Relaxed structures from a DFT study of these cases:
- Re (P63/mmc)
- pseudomorphic Re on Fe(100)

They can include metastable forms and reference structures, such as a clean host or a free molecule. Learned potentials proposed many of the starting structures, and made any amorphous part.

Whole layers (Fe10Re, net moment 26.5 μB), relaxed in r2SCAN+rVV10 with the first 2 atoms held:
11
Lattice="2.8548 0 0 0 2.8548 0 0 0 34.8" pbc="T T F"
Fe 0 0 2
Fe 1.427 1.427 3.427
Fe 0 0 4.866
Fe 1.427 1.427 6.299
Fe 0 0 7.727
Fe 1.427 1.427 9.15
Fe 0 0 10.586
Fe 1.427 1.427 12.006
Fe 0 0 13.426
Fe 1.427 1.427 14.874
Re 0 0 16.294

Whole layers (Fe10Re, net moment 21.8 μB), relaxed in PBEsol with the first 2 atoms held:
11
Lattice="2.7866 0 0 0 2.7866 0 0 0 33.9686" pbc="T T F"
Fe 0 0 1.952
Fe 1.393 1.393 3.346
Fe 0 0 4.761
Fe 1.393 1.393 6.15
Fe 0 0 7.539
Fe 1.393 1.393 8.936
Fe 0 0 10.319
Fe 1.393 1.393 11.719
Fe 0 0 13.113
Fe 1.393 1.393 14.539
Re 0 0 16.005

Whole layers (Fe10Re, net moment 22.5 μB), relaxed in rev-vdW-DF2 with the first 2 atoms held:
11
Lattice="2.8129 0 0 0 2.8129 0 0 0 34.2891" pbc="T T F"
Fe 0 0 1.971
Fe 1.406 1.406 3.377
Fe 0 0 4.814
Fe 1.406 1.406 6.222
Fe 0 0 7.624
Fe 1.406 1.406 9.031
Fe 0 0 10.432
Fe 1.407 1.407 11.845
Fe 0 0 13.254
Fe 1.407 1.407 14.693
Re 0 0 16.161

Whole layers (Fe10Re, net moment 23.7 μB), relaxed in RPBE with the first 2 atoms held:
11
Lattice="2.8608 0 0 0 2.8608 0 0 0 34.8731" pbc="T T F"
Fe 0 0 2.004
Fe 1.43 1.43 3.435
Fe 0 0 4.91
Fe 1.43 1.43 6.356
Fe 0 0 7.792
Fe 1.43 1.43 9.224
Fe 0 0 10.657
Fe 1.43 1.43 12.098
Fe 0 0 13.538
Fe 1.43 1.43 15.01
Re 0 0 16.462

Whole layers (Fe10Re2, net moment 22 μB), relaxed in PBEsol with the first 2 atoms held:
12
Lattice="2.7866 0 0 0 2.7866 0 0 0 33.9686" pbc="T T F"
Fe 0 0 1.952
Fe 1.393 1.393 3.346
Fe 0 0 4.762
Fe 1.393 1.393 6.156
Fe 0 0 7.542
Fe 1.393 1.393 8.941
Fe 0 0 10.332
Fe 1.393 1.393 11.727
Fe 0 0 13.13
Fe 1.393 1.393 14.49
Re 0 0 16.159
Re 1.393 1.393 17.884

Whole layers (Fe10Re2, net moment 22.7 μB), relaxed in rev-vdW-DF2 with the first 2 atoms held:
12
Lattice="2.8129 0 0 0 2.8129 0 0 0 34.2891" pbc="T T F"
Fe 0 0 1.971
Fe 1.406 1.406 3.377
Fe 0 0 4.814
Fe 1.406 1.406 6.225
Fe 0 0 7.623
Fe 1.407 1.407 9.034
Fe 0 0 10.438
Fe 1.407 1.407 11.847
Fe 0 0 13.264
Fe 1.407 1.407 14.636
Re 0 0 16.314
Re 1.406 1.406 18.033

Whole layers (Fe10Re2, net moment 24.1 μB), relaxed in RPBE with the first 2 atoms held:
12
Lattice="2.8608 0 0 0 2.8608 0 0 0 34.8731" pbc="T T F"
Fe 0 0 2.004
Fe 1.43 1.43 3.435
Fe 0 0 4.912
Fe 1.43 1.43 6.362
Fe 0 0 7.797
Fe 1.43 1.43 9.236
Fe 0 0 10.671
Fe 1.43 1.43 12.11
Fe 0 0 13.562
Fe 1.43 1.43 14.961
Re 0 0 16.654
Re 1.43 1.43 18.323

Whole layers (Fe10Re2, net moment 26.9 μB), relaxed in r2SCAN+rVV10 with the first 2 atoms held:
12
Lattice="2.8548 0 0 0 2.8548 0 0 0 34.8" pbc="T T F"
Fe 0 0 2
Fe 1.427 1.427 3.427
Fe 0 0 4.867
Fe 1.427 1.427 6.298
Fe 0 0 7.727
Fe 1.427 1.427 9.153
Fe 0 0 10.58
Fe 1.427 1.427 12.008
Fe 0 0 13.443
Fe 1.427 1.427 14.821
Re 0 0 16.494
Re 1.427 1.427 18.07

Whole layers (Fe10Re3, net moment 26.5 μB), relaxed in r2SCAN+rVV10 with the first 2 atoms held:
13
Lattice="2.8548 0 0 0 2.8548 0 0 0 34.8" pbc="T T F"
Fe 0 0 2
Fe 1.427 1.427 3.427
Fe 0 0 4.866
Fe 1.427 1.427 6.298
Fe 0 0 7.725
Fe 1.427 1.427 9.148
Fe 0 0 10.583
Fe 1.427 1.427 11.999
Fe 0 0 13.427
Fe 1.427 1.427 14.83
Re 0 0 16.36
Re 1.427 1.427 18.259
Re 0 0 19.918

Whole layers (Fe10Re3, net moment 21.8 μB), relaxed in PBEsol with the first 2 atoms held:
13
Lattice="2.7866 0 0 0 2.7866 0 0 0 33.9686" pbc="T T F"
Fe 0 0 1.952
Fe 1.393 1.393 3.346
Fe 0 0 4.762
Fe 1.393 1.393 6.153
Fe 0 0 7.543
Fe 1.393 1.393 8.94
Fe 0 0 10.33
Fe 1.393 1.393 11.723
Fe 0 0 13.126
Fe 1.393 1.393 14.518
Re 0 0 16.112
Re 1.393 1.393 18.083
Re 0 0 19.821

Whole layers (Fe10Re3, net moment 22.4 μB), relaxed in rev-vdW-DF2 with the first 2 atoms held:
13
Lattice="2.8129 0 0 0 2.8129 0 0 0 34.2891" pbc="T T F"
Fe 0 0 1.971
Fe 1.406 1.406 3.377
Fe 0 0 4.813
Fe 1.406 1.406 6.222
Fe 0 0 7.623
Fe 1.406 1.406 9.03
Fe 0 0 10.435
Fe 1.406 1.406 11.842
Fe 0 0 13.259
Fe 1.406 1.406 14.664
Re 0 0 16.257
Re 1.406 1.406 18.235
Re 0 0 19.971

Whole layers (Fe10Re3, net moment 23.8 μB), relaxed in RPBE with the first 2 atoms held:
13
Lattice="2.8608 0 0 0 2.8608 0 0 0 34.8731" pbc="T T F"
Fe 0 0 2.004
Fe 1.43 1.43 3.435
Fe 0 0 4.911
Fe 1.43 1.43 6.36
Fe 0 0 7.795
Fe 1.43 1.43 9.228
Fe 0 0 10.664
Fe 1.43 1.43 12.101
Fe 0 0 13.548
Fe 1.43 1.43 14.984
Re 0 0 16.554
Re 1.43 1.43 18.527
Re 0 0 20.229

Whole layers (Fe10Re, net moment 26.9 μB), relaxed in r2SCAN+rVV10 with the first 2 atoms held:
11
Lattice="2.8548 0 0 0 2.8548 0 0 0 34.8" pbc="T T F"
Fe 0 0 2
Fe 1.427 1.427 3.427
Fe 0 0 4.865
Fe 1.427 1.427 6.294
Fe 0 0 7.721
Fe 1.427 1.427 9.143
Fe 0 0 10.572
Fe 1.427 1.427 12.008
Fe 0 0 13.392
Re 1.427 1.427 14.979
Fe 0 0 16.503

Whole layers (Fe10Re, net moment 21.7 μB), relaxed in PBEsol with the first 2 atoms held:
11
Lattice="2.7866 0 0 0 2.7866 0 0 0 33.9686" pbc="T T F"
Fe 0 0 1.952
Fe 1.393 1.393 3.346
Fe 0 0 4.762
Fe 1.393 1.393 6.155
Fe 0 0 7.54
Fe 1.393 1.393 8.941
Fe 0 0 10.32
Fe 1.393 1.393 11.74
Fe 0 0 13.109
Re 1.393 1.393 14.764
Fe 0 0 16.229

Whole layers (Fe10Re, net moment 22.4 μB), relaxed in rev-vdW-DF2 with the first 2 atoms held:
11
Lattice="2.8129 0 0 0 2.8129 0 0 0 34.2891" pbc="T T F"
Fe 0 0 1.971
Fe 1.406 1.406 3.377
Fe 0 0 4.815
Fe 1.406 1.406 6.226
Fe 0 0 7.625
Fe 1.406 1.406 9.036
Fe 0 0 10.435
Fe 1.406 1.406 11.867
Fe 0 0 13.248
Re 1.406 1.406 14.902
Fe 0 0 16.381

Whole layers (Fe10Re, net moment 24 μB), relaxed in RPBE with the first 2 atoms held:
11
Lattice="2.8608 0 0 0 2.8608 0 0 0 34.8731" pbc="T T F"
Fe 0 0 2.004
Fe 1.43 1.43 3.435
Fe 0 0 4.911
Fe 1.43 1.43 6.359
Fe 0 0 7.795
Fe 1.43 1.43 9.232
Fe 0 0 10.67
Fe 1.43 1.43 12.128
Fe 0 0 13.538
Re 1.43 1.43 15.176
Fe 0 0 16.679
